Relaxed surfaces of NdCo2As2 (I4/mmm)

Miller indices refer to the conventional cell with roughly a = 4.0 Å, c = 10.2 Å. A slab's termination, or an adsorbate's site, needn't be the most stable one. Unless it was free, the lattice is the bulk crystal's, which may come from another functional.

A (103) slab (6 As, 6 Co and 3 Nd atoms, net moment 2 μB), relaxed in RPBE:
15
Lattice="4.074 0 0 -2.037 8.0133 0 0 0 22.1083" pbc="T T F"
As 0 7.161 8.064
Co 2.037 1.486 8.266
As 0 2.464 8.282
Nd 2.037 4.899 8.582
Co 0 0.042 8.988
Co 0 6.573 10.369
As 0 4.247 10.862
Nd 2.037 1.8 11.054
As 2.037 7.365 11.247
Co 2.037 5.04 11.74
Co 0 3.557 13.121
Nd 0 6.714 13.527
As 0 1.136 13.827
Co 2.037 2.113 13.843
As 2.037 4.452 14.044

A (103) slab with N added as an adsorbate (12 As, 12 Co, 1 N and 6 Nd atoms, net moment 4 μB), relaxed in RPBE with the first 16 atoms held:
31
Lattice="8.148 0 0 -2.037 8.0133 0 0 0 22.1083" pbc="T T F"
As 0 7.161 6.814
As 4.074 7.161 6.814
Co 2.037 1.486 7.015
Co 6.111 1.486 7.015
As 0 2.464 7.032
As 4.074 2.464 7.032
Nd 2.037 4.899 7.332
Nd 6.111 4.899 7.332
Co 0 0.042 7.738
Co 4.074 0.042 7.738
Co 0 6.573 9.119
Co 4.074 6.573 9.119
As 0 4.247 9.612
As 4.074 4.247 9.612
Nd 2.037 1.8 9.804
Nd 6.111 1.8 9.804
As 2.036 7.366 10.006
As 6.112 7.363 10.005
Co 6.112 5.023 10.42
Co 2.036 5.058 10.493
Co 0.015 3.608 11.864
Co 4.068 3.571 11.855
As 0.018 1.295 12.502
Nd -0.118 6.758 12.476
Nd 4.185 6.766 12.475
As 4.056 1.15 12.607
Co 6.088 2.099 12.64
Co 2.065 2.198 12.624
As 6.105 4.396 12.701
As 2.044 4.525 12.799
N 6.103 5.999 13.609

A (103) slab with N added as an adsorbate (12 As, 12 Co, 1 N and 6 Nd atoms, net moment 3.8 μB), relaxed in RPBE with the first 16 atoms held:
31
Lattice="8.148 0 0 -2.037 8.0133 0 0 0 22.1083" pbc="T T F"
As 0 7.161 6.814
As 4.074 7.161 6.814
Co 2.037 1.486 7.015
Co 6.111 1.486 7.015
As 0 2.464 7.032
As 4.074 2.464 7.032
Nd 2.037 4.899 7.332
Nd 6.111 4.899 7.332
Co 0 0.042 7.738
Co 4.074 0.042 7.738
Co 0 6.573 9.119
Co 4.074 6.573 9.119
As 0 4.247 9.612
As 4.074 4.247 9.612
Nd 2.037 1.8 9.804
Nd 6.111 1.8 9.804
As 2.037 7.343 10.007
As 6.111 7.387 9.997
Co 2.04 5.014 10.507
Co 6.11 5.058 10.52
Co 4.066 3.648 11.876
Co 0.021 3.739 11.869
As 4.05 1.27 12.346
Co 6.137 2.159 12.515
Nd -0.116 6.845 12.464
Nd 4.209 6.852 12.475
Co 2.008 2.277 12.576
As 6.102 4.426 12.813
As 2.066 4.597 12.847
As 0.021 1.322 12.934
N 6.128 7.611 13.57

A (103) slab with O added as an adsorbate (12 As, 12 Co, 6 Nd and 1 O atoms, net moment 4.1 μB), relaxed in RPBE with the first 16 atoms held:
31
Lattice="8.148 0 0 -2.037 8.0133 0 0 0 22.1083" pbc="T T F"
As 0 7.161 6.814
As 4.074 7.161 6.814
Co 2.037 1.486 7.015
Co 6.111 1.486 7.015
As 0 2.464 7.032
As 4.074 2.464 7.032
Nd 2.037 4.899 7.332
Nd 6.111 4.899 7.332
Co 0 0.042 7.738
Co 4.074 0.042 7.738
Co 0 6.573 9.119
Co 4.074 6.573 9.119
As 0 4.247 9.612
As 4.074 4.247 9.612
Nd 2.037 1.8 9.804
Nd 6.111 1.8 9.804
As 2.038 7.365 10.01
As 6.109 7.362 10.005
Co 2.038 5.03 10.438
Co 6.11 5.056 10.502
Co -0.007 3.558 11.87
Co 4.086 3.58 11.879
Nd 0.111 6.732 12.417
Nd 3.958 6.727 12.409
As 4.103 1.243 12.478
As -0.026 1.081 12.592
Co 6.148 2.17 12.614
Co 2.011 2.023 12.655
As 2.033 4.317 12.665
As 6.116 4.512 12.811
O 2.03 5.978 13.623

A (103) slab with O added as an adsorbate (12 As, 12 Co, 6 Nd and 1 O atoms, net moment 3.5 μB), relaxed in RPBE with the first 16 atoms held:
31
Lattice="8.148 0 0 -2.037 8.0133 0 0 0 22.1083" pbc="T T F"
As 0 7.161 6.814
As 4.074 7.161 6.814
Co 2.037 1.486 7.015
Co 6.111 1.486 7.015
As 0 2.464 7.032
As 4.074 2.464 7.032
Nd 2.037 4.899 7.332
Nd 6.111 4.899 7.332
Co 0 0.042 7.738
Co 4.074 0.042 7.738
Co 0 6.573 9.119
Co 4.074 6.573 9.119
As 0 4.247 9.612
As 4.074 4.247 9.612
Nd 2.037 1.8 9.804
Nd 6.111 1.8 9.804
As 2.033 7.359 10.004
As 6.111 7.36 10.003
Co 6.113 5.037 10.485
Co 2.037 5.051 10.496
Co 4.063 3.573 11.86
Co 0.018 3.661 11.878
As 0.039 1.368 12.41
As 4.024 1.114 12.505
Nd -0.18 6.792 12.531
Nd 4.236 6.77 12.536
Co 6.077 2 12.558
Co 2.067 2.228 12.626
As 6.099 4.254 12.721
As 2.05 4.546 12.819
O 6.103 6.786 13.687
